Relaxed surfaces of Cu5ZnPd4 (R3m)

Miller indices refer to the conventional cell with roughly a = 4.2 Å, c = 25.8 Å. A slab's termination, or an adsorbate's site, needn't be the most stable one. Unless it was free, the lattice is the bulk crystal's, which may come from another functional.

A (11-20) slab (20 Cu, 16 Pd and 4 Zn atoms), relaxed in RPBE:
40
Lattice="7.42 0 0 2.4733 8.7828 0 0 0 20.7059" pbc="T T F"
Zn 4.969 1.756 7.061
Cu 4.923 7.065 7.086
Cu 2.496 8.779 7.064
Pd 2.481 0.948 7.16
Pd 7.41 2.657 7.218
Cu 2.449 3.597 7.167
Cu 7.43 5.249 7.188
Pd 2.48 6.15 7.227
Pd 7.437 7.914 7.159
Cu 4.924 4.454 7.378
Pd 3.771 2.683 9.226
Pd 6.113 6.163 9.211
Pd 3.681 7.941 9.248
Cu 3.709 0.001 9.265
Pd 6.211 0.892 9.251
Zn 1.277 1.793 9.311
Cu 8.667 4.434 9.275
Cu 8.612 7 9.314
Cu 6.251 3.585 9.355
Cu 3.643 5.296 9.388
Cu 7.353 5.296 11.318
Cu -0.001 0.001 11.441
Zn 4.987 1.793 11.395
Cu 2.541 3.585 11.351
Cu 4.957 4.434 11.431
Cu 4.902 7 11.392
Pd 2.501 0.892 11.455
Pd 7.481 2.683 11.48
Pd 2.403 6.163 11.495
Pd 7.391 7.941 11.458
Cu 8.634 4.454 13.328
Pd 6.191 0.948 13.546
Pd 3.7 2.657 13.488
Cu 6.159 3.597 13.539
Cu 3.72 5.249 13.518
Pd 6.19 6.15 13.479
Pd 3.726 7.914 13.547
Zn 1.259 1.756 13.645
Cu 8.633 7.065 13.62
Cu 6.206 8.779 13.642

A (11-20) slab with H added as an adsorbate (20 Cu, 1 H, 16 Pd and 4 Zn atoms), relaxed in RPBE with the first 20 atoms held:
41
Lattice="7.42 0 0 2.4733 8.7828 0 0 0 20.7059" pbc="T T F"
Zn 4.969 1.756 5.811
Cu 4.923 7.065 5.836
Cu 2.496 8.779 5.814
Pd 2.481 0.948 5.91
Cu 2.449 3.597 5.917
Cu 7.43 5.249 5.938
Pd 7.437 7.914 5.909
Pd 7.41 2.657 5.968
Pd 2.48 6.15 5.977
Cu 4.924 4.454 6.128
Cu 3.709 0.001 8.015
Pd 6.211 0.892 8.001
Pd 3.771 2.683 7.976
Cu 8.667 4.434 8.025
Pd 6.113 6.163 7.961
Pd 3.681 7.941 7.998
Zn 1.277 1.793 8.061
Cu 6.251 3.585 8.105
Cu 3.643 5.296 8.138
Cu 8.612 7 8.064
Zn 5.031 1.806 10.149
Cu 2.56 3.62 10.098
Cu 7.368 5.317 10.068
Cu 4.907 7.04 10.15
Cu 0.025 0.034 10.191
Pd 2.532 0.919 10.197
Pd 7.508 2.707 10.221
Cu 4.97 4.461 10.172
Pd 2.41 6.196 10.245
Pd 7.406 7.957 10.201
Cu 8.66 4.496 12.069
Pd 3.765 2.696 12.214
Cu 3.738 5.287 12.25
Pd 6.199 6.198 12.212
Cu 6.204 3.646 12.261
Cu 3.765 0.043 12.369
Pd 6.265 0.978 12.368
Zn 1.321 1.819 12.385
Cu 8.64 7.091 12.409
Pd 3.739 7.971 12.352
H 9.609 8.365 13.187

A (11-20) slab with H added as an adsorbate (20 Cu, 1 H, 16 Pd and 4 Zn atoms), relaxed in RPBE with the first 20 atoms held:
41
Lattice="7.42 0 0 2.4733 8.7828 0 0 0 20.7059" pbc="T T F"
Zn 4.969 1.756 5.811
Cu 4.923 7.065 5.836
Cu 2.496 8.779 5.814
Pd 2.481 0.948 5.91
Cu 2.449 3.597 5.917
Cu 7.43 5.249 5.938
Pd 7.437 7.914 5.909
Pd 7.41 2.657 5.968
Pd 2.48 6.15 5.977
Cu 4.924 4.454 6.128
Cu 3.709 0.001 8.015
Pd 6.211 0.892 8.001
Pd 3.771 2.683 7.976
Cu 8.667 4.434 8.025
Pd 6.113 6.163 7.961
Pd 3.681 7.941 7.998
Zn 1.277 1.793 8.061
Cu 6.251 3.585 8.105
Cu 3.643 5.296 8.138
Cu 8.612 7 8.064
Zn 5.03 1.839 10.145
Cu 2.591 3.625 10.115
Cu 7.375 5.338 10.076
Cu 4.927 7.042 10.138
Cu 0.022 0.053 10.194
Pd 2.536 0.93 10.199
Pd 7.526 2.726 10.217
Cu 4.992 4.476 10.182
Pd 2.426 6.213 10.228
Pd 7.412 7.981 10.209
Cu 8.686 4.506 12.063
Cu 3.749 5.325 12.246
Pd 6.212 6.224 12.222
Pd 6.233 1.004 12.344
Pd 3.778 2.726 12.281
Cu 6.233 3.663 12.288
Pd 3.758 7.986 12.281
Cu 3.772 0.061 12.45
Zn 1.313 1.826 12.376
Cu 8.675 7.103 12.359
H 4.677 1.421 13.187

A (11-20) slab with H added as an adsorbate (20 Cu, 1 H, 16 Pd and 4 Zn atoms), relaxed in RPBE with the first 20 atoms held:
41
Lattice="7.42 0 0 2.4733 8.7828 0 0 0 20.7059" pbc="T T F"
Zn 4.969 1.756 5.811
Cu 4.923 7.065 5.836
Cu 2.496 8.779 5.814
Pd 2.481 0.948 5.91
Cu 2.449 3.597 5.917
Cu 7.43 5.249 5.938
Pd 7.437 7.914 5.909
Pd 7.41 2.657 5.968
Pd 2.48 6.15 5.977
Cu 4.924 4.454 6.128
Cu 3.709 0.001 8.015
Pd 6.211 0.892 8.001
Pd 3.771 2.683 7.976
Cu 8.667 4.434 8.025
Pd 6.113 6.163 7.961
Pd 3.681 7.941 7.998
Zn 1.277 1.793 8.061
Cu 6.251 3.585 8.105
Cu 3.643 5.296 8.138
Cu 8.612 7 8.064
Zn 5.011 1.831 10.146
Cu 2.562 3.622 10.091
Cu 7.391 5.334 10.064
Cu 4.936 7.048 10.14
Cu 0.024 0.04 10.185
Pd 2.527 0.937 10.207
Pd 7.492 2.725 10.233
Cu 4.982 4.473 10.157
Pd 2.446 6.198 10.25
Pd 7.42 7.965 10.217
Cu 1.274 4.507 12.069
Pd 3.713 2.703 12.233
Pd 6.239 6.214 12.249
Pd 6.225 0.991 12.287
Cu 6.209 3.638 12.319
Cu 3.764 5.328 12.291
Pd 3.765 8.001 12.288
Cu 3.775 0.057 12.386
Zn 1.276 1.834 12.398
Cu 8.692 7.107 12.369
H 5.325 4.977 13.128

A (1 0 -1 10) slab (20 Cu, 16 Pd and 4 Zn atoms), relaxed in RPBE with the first 20 atoms held:
40
Lattice="4.284 0 0 0 15.1682 0 0 0 20.806" pbc="T T F"
Zn 0 9.172 5.891
Cu 0 12.331 5.906
Cu 0 0.076 5.977
Pd 2.142 1.573 5.98
Cu 0 3.062 5.993
Pd 2.142 4.594 5.997
Cu 0 6.11 5.96
Pd 2.142 7.661 5.987
Pd 2.142 10.75 5.972
Cu 2.142 13.785 6.044
Cu 2.142 0.112 8.038
Cu 0 1.608 8.067
Cu 2.142 3.097 8.106
Pd 0 4.614 8.106
Cu 2.142 6.121 8.12
Pd 0 7.656 8.094
Cu 2.142 9.161 8.111
Pd 0 10.699 8.08
Zn 2.142 12.218 8.078
Pd 0 13.742 8.068
Zn 0 0.092 10.222
Cu 0 3.143 10.182
Cu 2.142 4.621 10.229
Cu 0 6.092 10.219
Pd 2.142 7.624 10.244
Cu 0 9.166 10.24
Pd 2.142 10.679 10.245
Pd 2.142 13.751 10.227
Pd 2.142 1.619 10.26
Cu 0 12.183 10.28
Cu 0 7.621 12.207
Pd 0 1.625 12.344
Pd 0 4.634 12.314
Cu 2.142 6.164 12.325
Pd 0 13.745 12.342
Cu 2.142 0.061 12.426
Cu 2.142 9.075 12.37
Pd 0 10.621 12.365
Cu 2.142 12.2 12.371
Zn 2.142 3.137 12.474

A (1 0 -1 10) slab with H added as an adsorbate (40 Cu, 1 H, 32 Pd and 8 Zn atoms), relaxed in RPBE with the first 40 atoms held:
81
Lattice="8.5679 0 0 0 15.1682 0 0 0 20.806" pbc="T T F"
Zn 0 9.172 5.891
Zn 4.284 9.172 5.891
Cu 0 12.331 5.906
Cu 4.284 12.331 5.906
Cu 0 0.076 5.977
Cu 4.284 0.076 5.977
Pd 2.142 1.573 5.98
Pd 6.426 1.573 5.98
Cu 0 3.062 5.993
Cu 4.284 3.062 5.993
Pd 2.142 4.594 5.997
Pd 6.426 4.594 5.997
Cu 0 6.11 5.96
Cu 4.284 6.11 5.96
Pd 2.142 7.661 5.987
Pd 6.426 7.661 5.987
Pd 2.142 10.75 5.972
Pd 6.426 10.75 5.972
Cu 2.142 13.785 6.044
Cu 6.426 13.785 6.044
Cu 2.142 0.112 8.038
Cu 6.426 0.112 8.038
Cu 0 1.608 8.067
Cu 4.284 1.608 8.067
Cu 2.142 3.097 8.106
Cu 6.426 3.097 8.106
Pd 0 4.614 8.106
Pd 4.284 4.614 8.106
Cu 2.142 6.121 8.12
Cu 6.426 6.121 8.12
Pd 0 7.656 8.094
Pd 4.284 7.656 8.094
Cu 2.142 9.161 8.111
Cu 6.426 9.161 8.111
Pd 0 10.699 8.08
Pd 4.284 10.699 8.08
Zn 2.142 12.218 8.078
Zn 6.426 12.218 8.078
Pd 0 13.742 8.068
Pd 4.284 13.742 8.068
Zn 0.012 0.097 10.226
Zn 4.288 0.09 10.224
Cu 0.006 3.13 10.19
Cu 4.293 3.15 10.19
Cu 2.146 4.617 10.227
Cu 6.437 4.618 10.234
Cu 0.007 6.093 10.22
Cu 4.29 6.086 10.222
Pd 2.148 7.62 10.246
Pd 6.431 7.618 10.246
Cu 0.007 9.159 10.247
Cu 4.291 9.164 10.24
Pd 2.146 10.68 10.242
Pd 6.437 10.681 10.243
Pd 2.149 13.749 10.225
Pd 6.432 13.755 10.229
Pd 2.152 1.625 10.255
Pd 6.424 1.617 10.253
Cu 0.008 12.198 10.3
Cu 4.293 12.183 10.282
Cu 0.02 7.614 12.213
Cu 4.302 7.62 12.207
Pd 4.298 1.619 12.339
Pd 0.015 4.618 12.309
Pd 4.304 4.637 12.326
Cu 2.157 6.159 12.33
Cu 6.449 6.163 12.336
Pd 4.302 13.747 12.339
Cu 2.167 0.065 12.443
Pd 0.024 1.607 12.4
Cu 2.157 9.075 12.367
Cu 6.451 9.071 12.367
Pd 0.017 10.634 12.368
Pd 4.303 10.617 12.368
Cu 2.164 12.194 12.362
Cu 6.443 12.194 12.367
Pd 0.027 13.76 12.401
Cu 6.442 0.067 12.489
Zn 2.163 3.144 12.467
Zn 6.44 3.137 12.472
H 8.061 0.071 13.281

A (1 0 -1 10) slab with H added as an adsorbate (40 Cu, 1 H, 32 Pd and 8 Zn atoms), relaxed in RPBE with the first 40 atoms held:
81
Lattice="8.5679 0 0 0 15.1682 0 0 0 20.806" pbc="T T F"
Cu 2.142 0.056 5.899
Cu 6.426 0.056 5.899
Zn 2.142 3.124 5.866
Zn 6.426 3.124 5.866
Cu 2.142 9.089 5.927
Cu 6.426 9.089 5.927
Pd 0 10.633 5.941
Pd 4.284 10.633 5.941
Cu 2.142 12.192 5.924
Cu 6.426 12.192 5.924
Pd 0 1.614 5.972
Pd 4.284 1.614 5.972
Pd 0 4.625 5.988
Pd 4.284 4.625 5.988
Cu 2.142 6.159 5.985
Cu 6.426 6.159 5.985
Pd 0 13.731 5.965
Pd 4.284 13.731 5.965
Cu 0 7.628 6.06
Cu 4.284 7.628 6.06
Cu 0 9.146 8.038
Cu 4.284 9.146 8.038
Cu 0 12.186 8.047
Cu 4.284 12.186 8.047
Zn 0 0.074 8.08
Zn 4.284 0.074 8.08
Pd 2.142 1.599 8.09
Pd 6.426 1.599 8.09
Cu 0 3.136 8.12
Cu 4.284 3.136 8.12
Cu 2.142 4.633 8.091
Cu 6.426 4.633 8.091
Cu 0 6.122 8.052
Cu 4.284 6.122 8.052
Pd 2.142 7.639 8.052
Pd 6.426 7.639 8.052
Pd 2.142 10.68 8.063
Pd 6.426 10.68 8.063
Pd 2.142 13.724 8.077
Pd 6.426 13.724 8.077
Cu 2.148 0.148 10.238
Cu 6.432 0.153 10.241
Cu 0.009 1.614 10.23
Cu 4.29 1.614 10.223
Cu 2.15 3.088 10.206
Cu 6.436 3.077 10.2
Pd 0 4.606 10.214
Pd 4.296 4.599 10.213
Cu 2.155 6.103 10.186
Cu 6.43 6.109 10.188
Pd 0.003 7.644 10.24
Pd 4.291 7.653 10.235
Cu 2.148 9.151 10.218
Cu 6.434 9.161 10.214
Zn 2.148 12.204 10.189
Zn 6.431 12.2 10.184
Pd 0.004 13.749 10.233
Pd 4.288 13.75 10.233
Pd 0.008 10.697 10.273
Pd 4.288 10.697 10.271
Cu 2.151 13.793 12.227
Cu 6.435 13.784 12.223
Cu 0.012 0.072 12.327
Cu 4.293 0.079 12.323
Pd 2.149 1.572 12.325
Pd 6.439 1.562 12.336
Cu 0.008 3.047 12.316
Cu 4.293 3.039 12.307
Pd 6.431 4.583 12.307
Pd 6.432 7.649 12.324
Pd 2.15 10.753 12.333
Pd 6.432 10.778 12.341
Pd 2.159 4.596 12.362
Cu -0.001 6.095 12.42
Cu 4.298 6.103 12.38
Pd 2.149 7.639 12.372
Zn 4.298 9.17 12.435
Zn 8.567 9.174 12.439
Cu 0.015 12.354 12.415
Cu 4.286 12.354 12.414
H 1.618 6.102 13.196
